Relaxed structures: P63/mmc MoSe2(0001) on Pca21 Bi2MoO6(100)

10 cells of MoSe2(0001) on 1 of Bi2MoO6(100), with [1-100] along [001]; the film is strained by −2.2% and −4.5% in the plane and +2.0% along its normal. The learned potential PET-MAD placed the film on the substrate, for up to three pairs of terminations. DFT then relaxed up to 6 Å on each side of the interface, with the rest of the substrate held and the rest of the film rigid, and the same atoms of each slab alone.

The interface (28 Bi, 54 Mo, 84 O and 80 Se atoms), relaxed in r2SCAN+rVV10:
246
Lattice="5.4732 0 0 0 16.1837 0 0 0 60.48" pbc="T T F"
O 1.388 3.936 7.688
O 3.586 8.004 7.77
O 0.902 16.088 7.801
O 0.733 13.335 8.105
O 3.848 11.896 8.151
O 3.807 5.182 8.383
Bi 5.079 6.893 8.597
Bi 2.241 14.816 8.668
Mo 2.512 4.048 8.968
Mo 5.298 12.094 9.055
O 0.443 10.417 9.231
Bi 0.128 1.257 9.259
O 2.944 2.338 9.305
Bi 2.868 9.384 9.264
O 1.526 4.748 10.288
O 4.346 7.994 10.349
O 1.915 12.646 10.306
O 1.549 16.076 10.37
O 4.31 16.15 10.425
O 1.623 8.059 10.469
O 4.697 12.695 10.631
O 4.221 4.329 10.846
O 0.606 2.365 11.347
O 3.387 10.49 11.342
Bi 2.805 1.182 11.687
Bi 0.122 9.237 11.726
Mo 2.813 12.214 11.756
Mo 0.114 4.093 11.884
Bi 2.712 6.739 11.926
Bi 5.445 14.879 11.956
O 0.563 5.871 12.302
O 3.238 13.934 12.298
O 1.498 11.825 12.874
O 2.051 3.772 12.962
O 1.563 0.031 13.126
O 4.346 8.113 13.128
O 4.282 0.02 13.248
O 1.613 8.12 13.236
O 4.769 3.781 13.436
O 4.203 11.854 13.533
O 0.512 13.889 14.194
O 3.339 5.826 14.263
Mo 2.839 4.055 14.518
Bi 0.076 6.828 14.47
Bi 2.755 14.916 14.452
Mo 0.102 12.129 14.613
Bi 0.018 1.268 14.679
Bi 2.813 9.356 14.661
O 3.249 2.294 14.937
O 0.602 10.358 14.868
O 1.467 4.33 15.599
O 2.032 12.403 15.695
O 4.35 8.064 15.895
O 1.545 16.163 15.884
O 1.613 8.064 15.973
O 4.282 16.163 15.985
O 4.769 12.403 16.173
O 4.203 4.33 16.27
O 0.512 2.294 16.931
O 3.339 10.358 17
Bi 2.755 1.268 17.189
Bi 0.076 9.356 17.208
Mo 2.839 12.129 17.255
Mo 0.102 4.055 17.35
Bi 2.813 6.828 17.398
Bi 0.018 14.916 17.416
O 0.602 5.826 17.605
O 3.249 13.889 17.675
O 1.467 11.854 18.336
O 2.032 3.781 18.433
O 1.545 0.02 18.621
O 4.35 8.12 18.632
O 4.282 0.02 18.722
O 1.613 8.12 18.711
O 4.769 3.781 18.91
O 4.203 11.854 19.007
O 3.339 5.826 19.738
O 0.512 13.889 19.668
Bi 0.076 6.828 19.945
Bi 2.755 14.916 19.926
Mo 2.839 4.055 19.992
Bi 2.813 9.356 20.135
Mo 0.102 12.129 20.087
Bi 0.018 1.268 20.154
O 0.602 10.358 20.342
O 3.249 2.294 20.412
O 1.467 4.33 21.073
O 2.032 12.403 21.17
O 4.332 8.033 21.392
O 1.536 16.138 21.39
O 1.605 8.067 21.467
O 4.289 16.157 21.48
O 4.777 12.415 21.635
O 4.224 4.355 21.71
O 3.281 10.299 22.311
O 0.487 2.262 22.35
Bi 2.695 1.292 22.675
Bi 5.442 9.398 22.706
Mo 2.856 12.071 22.717
Mo 0.087 4.016 22.821
Bi 2.821 6.924 22.869
Bi 0.05 14.991 22.912
O 0.644 5.781 23.154
O 3.346 13.812 23.275
O 1.509 11.845 23.782
O 2.004 3.619 23.909
O 1.557 0.025 24.207
O 4.264 0.086 24.232
O 4.33 8.112 24.175
O 1.586 8.178 24.241
O 4.315 11.43 24.249
O 4.702 3.741 24.313
Bi 0.087 6.732 25.308
O 0.255 13.826 25.274
Bi 2.831 14.853 25.344
Mo 2.593 4.064 25.538
O 3.162 5.773 25.507
Mo 5.267 12.122 25.592
Bi 5.038 1.229 25.968
Bi 2.316 9.218 26.037
O 1.026 10.952 26.239
O 3.447 2.658 26.316
O 1.13 4.175 26.433
O 0.783 8.118 26.79
O 4.055 12.281 26.789
O 3.759 16.088 26.827
Se 0.24 3.027 29.341
Se 2.981 4.649 29.328
Se 0.232 6.271 29.329
Se 2.986 7.908 29.342
Se 2.971 1.418 29.363
Se 0.234 9.54 29.374
Se 2.978 11.13 29.386
Se 0.259 12.746 29.383
Se 2.976 14.354 29.371
Se 0.26 15.98 29.36
Mo 4.813 1.422 31.046
Mo 2.075 3.043 31.039
Mo 4.81 4.655 31.026
Mo 2.073 6.27 31.017
Mo 4.819 7.891 31.037
Mo 2.071 9.51 31.062
Mo 4.812 11.134 31.079
Mo 2.08 12.748 31.081
Mo 4.815 14.368 31.058
Mo 2.085 15.986 31.06
Se 2.981 1.433 32.747
Se 0.24 3.047 32.733
Se 2.98 4.664 32.723
Se 0.247 6.266 32.721
Se 2.981 7.874 32.732
Se 0.245 15.994 32.749
Se 0.239 9.498 32.758
Se 2.975 11.119 32.772
Se 0.241 12.757 32.771
Se 2.987 14.374 32.764
Se 4.864 1.421 35.987
Se 2.128 3.04 35.987
Se 4.864 4.658 35.987
Se 2.128 6.276 35.987
Se 4.864 7.895 35.987
Se 2.128 9.513 35.987
Se 4.864 11.131 35.987
Se 2.128 12.75 35.987
Se 4.864 14.368 35.987
Se 2.128 15.987 35.987
Mo 3.03 1.421 37.682
Mo 0.293 3.039 37.682
Mo 3.03 4.658 37.682
Mo 0.293 6.276 37.682
Mo 3.03 7.895 37.682
Mo 0.293 9.513 37.682
Mo 3.03 11.131 37.682
Mo 0.293 12.75 37.682
Mo 3.03 14.368 37.682
Mo 0.293 15.986 37.682
Se 4.864 1.421 39.377
Se 2.128 3.04 39.377
Se 4.864 4.658 39.377
Se 2.128 6.276 39.377
Se 4.864 7.895 39.377
Se 2.128 9.513 39.377
Se 4.864 11.132 39.377
Se 2.128 12.75 39.377
Se 4.864 14.368 39.377
Se 2.128 15.987 39.377
Se 3.04 1.429 42.684
Se 0.304 3.047 42.684
Se 3.04 4.666 42.684
Se 0.304 6.284 42.684
Se 3.04 7.902 42.684
Se 0.304 9.521 42.684
Se 3.04 11.139 42.684
Se 0.304 12.758 42.684
Se 3.04 14.376 42.684
Se 0.304 15.994 42.684
Mo 4.875 1.428 44.378
Mo 2.139 3.046 44.378
Mo 4.875 4.665 44.378
Mo 2.139 6.283 44.378
Mo 4.875 7.901 44.378
Mo 2.139 9.52 44.378
Mo 4.875 11.138 44.378
Mo 2.139 12.757 44.378
Mo 4.875 14.375 44.378
Mo 2.139 15.993 44.378
Se 3.042 1.427 46.073
Se 0.306 3.046 46.073
Se 3.042 4.664 46.073
Se 0.306 6.282 46.073
Se 3.042 7.901 46.073
Se 0.306 9.519 46.073
Se 3.042 11.138 46.073
Se 0.306 12.756 46.073
Se 3.042 14.374 46.073
Se 0.306 15.993 46.073
Se 4.849 1.429 49.382
Se 2.112 3.048 49.382
Se 4.849 4.666 49.382
Se 2.112 6.285 49.382
Se 4.849 7.903 49.382
Se 2.112 9.521 49.382
Se 4.849 11.14 49.382
Se 2.112 12.758 49.382
Se 4.849 14.377 49.382
Se 2.112 15.995 49.382
Mo 3.014 1.43 51.069
Mo 0.277 3.049 51.069
Mo 3.014 4.667 51.069
Mo 0.277 6.285 51.069
Mo 3.014 7.904 51.069
Mo 0.277 9.522 51.069
Mo 3.014 11.14 51.069
Mo 0.277 12.759 51.069
Mo 3.014 14.377 51.069
Mo 0.277 15.995 51.069
Se 4.849 1.431 52.762
Se 2.112 3.05 52.762
Se 4.849 4.668 52.762
Se 2.112 6.287 52.762
Se 4.849 7.905 52.762
Se 2.112 9.523 52.762
Se 4.849 11.142 52.762
Se 2.112 12.76 52.762
Se 4.849 14.378 52.762
Se 2.112 15.997 52.762

The strained slab of P63/mmc MoSe2(0001) alone (40 Mo and 80 Se atoms), relaxed in r2SCAN+rVV10:
120
Lattice="5.4732 0 0 0 16.1837 0 0 0 38.4" pbc="T T F"
Se 3.005 1.424 7.475
Se 0.268 3.042 7.475
Se 3.005 4.66 7.475
Se 0.268 6.279 7.475
Se 3.005 7.897 7.475
Se 0.268 9.516 7.475
Se 3.005 11.134 7.475
Se 0.268 12.752 7.475
Se 3.005 14.371 7.475
Se 0.268 15.989 7.475
Mo 4.838 1.424 9.169
Mo 2.102 3.042 9.169
Mo 4.838 4.66 9.169
Mo 2.102 6.279 9.169
Mo 4.838 7.897 9.169
Mo 2.102 9.516 9.169
Mo 4.838 11.134 9.169
Mo 2.102 12.752 9.169
Mo 4.838 14.371 9.169
Mo 2.102 15.989 9.169
Se 3.005 1.424 10.865
Se 0.268 3.042 10.865
Se 3.005 4.66 10.865
Se 0.268 6.279 10.865
Se 3.005 7.897 10.865
Se 0.268 9.516 10.865
Se 3.005 11.134 10.865
Se 0.268 12.752 10.865
Se 3.005 14.371 10.865
Se 0.268 15.989 10.865
Se 4.809 1.421 14.15
Se 2.073 3.039 14.15
Se 4.809 4.658 14.15
Se 2.073 6.276 14.15
Se 4.809 7.895 14.15
Se 2.073 9.513 14.15
Se 4.809 11.131 14.15
Se 2.073 12.75 14.15
Se 4.809 14.368 14.15
Se 2.073 15.986 14.15
Mo 2.975 1.421 15.845
Mo 0.238 3.039 15.845
Mo 2.975 4.658 15.845
Mo 0.238 6.276 15.845
Mo 2.975 7.894 15.845
Mo 0.238 9.513 15.845
Mo 2.975 11.131 15.845
Mo 0.238 12.75 15.845
Mo 2.975 14.368 15.845
Mo 0.238 15.986 15.845
Se 4.809 1.421 17.541
Se 2.073 3.04 17.541
Se 4.809 4.658 17.541
Se 2.073 6.276 17.541
Se 4.809 7.895 17.541
Se 2.073 9.513 17.541
Se 4.809 11.132 17.541
Se 2.073 12.75 17.541
Se 4.809 14.368 17.541
Se 2.073 15.987 17.541
Se 2.985 1.429 20.847
Se 0.249 3.047 20.847
Se 2.985 4.666 20.847
Se 0.249 6.284 20.847
Se 2.985 7.902 20.847
Se 0.249 9.521 20.847
Se 2.985 11.139 20.847
Se 0.249 12.758 20.847
Se 2.985 14.376 20.847
Se 0.249 15.994 20.847
Mo 4.82 1.428 22.541
Mo 2.083 3.046 22.541
Mo 4.82 4.665 22.541
Mo 2.083 6.283 22.541
Mo 4.82 7.901 22.541
Mo 2.083 9.52 22.541
Mo 4.82 11.138 22.541
Mo 2.083 12.756 22.541
Mo 4.82 14.375 22.541
Mo 2.083 15.993 22.541
Se 2.987 1.427 24.237
Se 0.251 3.046 24.237
Se 2.987 4.664 24.237
Se 0.251 6.282 24.237
Se 2.987 7.901 24.237
Se 0.251 9.519 24.237
Se 2.987 11.137 24.237
Se 0.251 12.756 24.237
Se 2.987 14.374 24.237
Se 0.251 15.993 24.237
Se 4.794 1.429 27.546
Se 2.057 3.048 27.546
Se 4.794 4.666 27.546
Se 2.057 6.285 27.546
Se 4.794 7.903 27.546
Se 2.057 9.521 27.546
Se 4.794 11.14 27.546
Se 2.057 12.758 27.546
Se 4.794 14.376 27.546
Se 2.057 15.995 27.546
Mo 2.959 1.43 29.232
Mo 0.222 3.048 29.232
Mo 2.959 4.667 29.232
Mo 0.222 6.285 29.232
Mo 2.959 7.904 29.232
Mo 0.222 9.522 29.232
Mo 2.959 11.14 29.232
Mo 0.222 12.759 29.232
Mo 2.959 14.377 29.232
Mo 0.222 15.995 29.232
Se 4.794 1.431 30.925
Se 2.057 3.05 30.925
Se 4.794 4.668 30.925
Se 2.057 6.286 30.925
Se 4.794 7.905 30.925
Se 2.057 9.523 30.925
Se 4.794 11.142 30.925
Se 2.057 12.76 30.925
Se 4.794 14.378 30.925
Se 2.057 15.997 30.925

The interface (28 Bi, 54 Mo, 84 O and 80 Se atoms), relaxed in r2SCAN+rVV10:
246
Lattice="5.4732 0 0 0 16.1837 0 0 0 60.48" pbc="T T F"
O 0.641 2.631 6.931
O 3.973 4.407 6.977
Mo 5.419 3.985 7.83
Bi 2.608 1.427 7.867
O 0.845 5.534 8.023
Bi 2.945 6.802 8.062
O 1.353 0.148 8.936
O 2.049 3.17 9.076
O 4.317 8.051 9.138
O 3.936 0.397 9.203
O 1.659 8 9.214
O 4.774 3.413 9.42
O 4.006 11.87 9.585
O 0.697 13.583 9.728
O 3.322 5.587 9.795
Bi 2.605 14.966 10.199
Bi 0.158 6.933 10.415
Mo 2.899 3.902 10.535
Bi 2.876 9.364 10.537
Mo 5.433 12.153 10.521
Bi 5.423 1.206 10.553
O 0.657 10.473 10.68
O 3.328 2.275 11.167
O 1.552 4.372 11.542
O 2 12.529 11.692
O 4.366 8.083 11.847
O 1.579 16.036 11.763
O 1.621 8.087 11.906
O 4.278 16.048 11.908
O 4.264 4.445 12.145
O 4.766 12.605 12.122
O 3.389 10.415 12.843
O 0.501 2.339 12.86
Bi 2.804 1.132 13.152
Bi 0.058 9.381 13.165
Mo 2.824 12.169 13.183
Mo 0.102 4.055 13.311
Bi 2.813 6.828 13.359
Bi 0.018 14.916 13.377
O 0.602 5.826 13.566
O 3.249 13.889 13.636
O 1.467 11.854 14.297
O 2.032 3.781 14.393
O 1.545 0.02 14.582
O 4.35 8.12 14.593
O 4.282 0.02 14.683
O 1.613 8.12 14.671
O 4.769 3.781 14.871
O 4.203 11.854 14.968
O 0.512 13.889 15.629
O 3.339 5.826 15.698
Bi 0.076 6.828 15.905
Bi 2.755 14.916 15.887
Mo 2.839 4.055 15.953
Mo 0.102 12.129 16.048
Bi 0.018 1.268 16.114
Bi 2.813 9.356 16.096
O 0.602 10.358 16.303
O 3.249 2.294 16.373
O 1.467 4.33 17.034
O 2.032 12.403 17.131
O 4.35 8.064 17.33
O 1.545 16.163 17.319
O 1.613 8.064 17.409
O 4.282 16.163 17.42
O 4.769 12.403 17.608
O 4.203 4.33 17.705
O 0.512 2.294 18.366
O 3.339 10.358 18.436
Bi 2.755 1.268 18.624
Bi 0.076 9.356 18.643
Mo 2.839 12.129 18.69
Mo 0.102 4.055 18.785
Bi 2.813 6.828 18.833
Bi 0.018 14.916 18.852
O 0.602 5.826 19.04
O 3.249 13.889 19.11
O 1.467 11.854 19.771
O 2.032 3.781 19.868
O 1.545 0.02 20.056
O 1.613 8.12 20.146
O 4.35 8.12 20.067
O 4.282 0.02 20.157
O 4.769 3.781 20.345
O 4.203 11.854 20.442
O 0.512 13.889 21.103
O 3.339 5.826 21.173
Mo 2.825 4.057 21.431
Bi 0.034 6.85 21.381
Bi 2.71 14.785 21.361
Bi 0.063 1.089 21.57
Bi 2.768 9.381 21.57
Mo 0.086 12.151 21.559
O 3.213 2.336 21.873
O 0.647 10.402 21.863
O 1.485 4.451 22.557
O 2.011 12.581 22.646
O 1.534 15.979 22.839
O 1.623 8.104 22.909
O 4.342 8.098 22.858
O 4.72 12.492 23.039
O 4.312 15.983 22.967
O 4.256 4.361 23.194
O 0.578 2.258 23.572
Bi 2.701 1.155 24.146
O 3.367 10.47 24.149
Mo 0.154 3.894 24.175
Bi 0.132 9.347 24.242
Bi 2.883 6.947 24.329
Mo 2.673 12.14 24.27
Bi 5.376 14.944 24.523
O 0.563 5.594 24.905
O 3.449 13.553 25.038
O 2.11 3.473 25.157
O 1.237 11.885 25.2
O 1.22 0.372 25.534
O 1.561 8.046 25.612
O 4.378 8.002 25.562
O 4.812 3.2 25.66
O 4.109 0.108 25.769
O 3.594 5.5 26.741
Bi 0.194 6.769 26.679
Mo 2.708 3.934 26.786
Bi 5.342 1.376 26.861
O 3.305 2.487 27.63
O 1.216 4.296 27.599
Se 4.244 7.413 30.139
Se 1.514 9.028 30.118
Se 4.253 10.652 30.105
Se 1.515 12.278 30.103
Se 4.251 13.902 30.109
Se 1.508 15.524 30.128
Se 4.243 0.941 30.167
Se 1.504 2.562 30.166
Se 4.252 4.192 30.157
Se 1.517 5.812 30.167
Mo 2.408 0.942 31.847
Mo 2.415 4.185 31.849
Mo 5.152 5.808 31.849
Mo 2.417 7.431 31.841
Mo 5.154 9.042 31.815
Mo 2.417 10.658 31.8
Mo 5.151 12.276 31.799
Mo 2.418 13.892 31.807
Mo 5.152 15.5 31.833
Mo 5.147 2.567 31.852
Se 4.248 0.933 33.538
Se 1.51 2.562 33.546
Se 4.248 4.189 33.547
Se 1.516 5.812 33.542
Se 4.253 7.438 33.532
Se 1.511 9.058 33.516
Se 4.247 10.665 33.499
Se 1.51 12.272 33.495
Se 4.245 13.877 33.513
Se 1.513 15.492 33.526
Se 2.38 0.946 36.772
Se 5.116 2.564 36.772
Se 2.38 4.182 36.772
Se 5.116 5.801 36.772
Se 2.38 7.419 36.772
Se 5.116 9.037 36.772
Se 2.38 10.656 36.772
Se 5.116 12.274 36.772
Se 2.38 13.893 36.772
Se 5.116 15.511 36.772
Mo 4.214 0.945 38.467
Mo 1.478 2.564 38.467
Mo 4.214 4.182 38.467
Mo 1.478 5.801 38.467
Mo 4.214 7.419 38.467
Mo 1.478 9.037 38.467
Mo 4.214 10.656 38.467
Mo 1.478 12.274 38.467
Mo 4.214 13.892 38.467
Mo 1.478 15.511 38.467
Se 2.38 0.946 40.163
Se 5.116 2.564 40.163
Se 2.38 4.182 40.163
Se 5.116 5.801 40.163
Se 2.38 7.419 40.163
Se 5.116 9.038 40.163
Se 2.38 10.656 40.163
Se 5.116 12.274 40.163
Se 2.38 13.893 40.163
Se 5.116 15.511 40.163
Se 4.204 0.953 43.469
Se 1.467 2.572 43.469
Se 4.204 4.19 43.469
Se 1.467 5.809 43.469
Se 4.204 7.427 43.469
Se 1.467 9.045 43.469
Se 4.204 10.664 43.469
Se 1.467 12.282 43.469
Se 4.204 13.9 43.469
Se 1.467 15.519 43.469
Mo 2.369 0.952 45.163
Mo 5.106 2.571 45.163
Mo 2.369 4.189 45.163
Mo 5.106 5.807 45.163
Mo 2.369 7.426 45.163
Mo 5.106 9.044 45.163
Mo 2.369 10.662 45.163
Mo 5.106 12.281 45.163
Mo 2.369 13.899 45.163
Mo 5.106 15.518 45.163
Se 4.202 0.952 46.858
Se 1.465 2.57 46.858
Se 4.202 4.189 46.858
Se 1.465 5.807 46.858
Se 4.202 7.425 46.858
Se 1.465 9.044 46.858
Se 4.202 10.662 46.858
Se 1.465 12.28 46.858
Se 4.202 13.899 46.858
Se 1.465 15.517 46.858
Se 2.395 0.954 50.167
Se 5.132 2.572 50.167
Se 2.395 4.191 50.167
Se 5.132 5.809 50.167
Se 2.395 7.427 50.167
Se 5.132 9.046 50.167
Se 2.395 10.664 50.167
Se 5.132 12.283 50.167
Se 2.395 13.901 50.167
Se 5.132 15.519 50.167
Mo 4.23 0.955 51.854
Mo 1.494 2.573 51.854
Mo 4.23 4.191 51.854
Mo 1.494 5.81 51.854
Mo 4.23 7.428 51.854
Mo 1.494 9.046 51.854
Mo 4.23 10.665 51.854
Mo 1.494 12.283 51.854
Mo 4.23 13.901 51.854
Mo 1.494 15.52 51.854
Se 2.395 0.956 53.547
Se 5.132 2.574 53.547
Se 2.395 4.192 53.547
Se 5.132 5.811 53.547
Se 2.395 7.429 53.547
Se 5.132 9.048 53.547
Se 2.395 10.666 53.547
Se 5.132 12.284 53.547
Se 2.395 13.903 53.547
Se 5.132 15.521 53.547
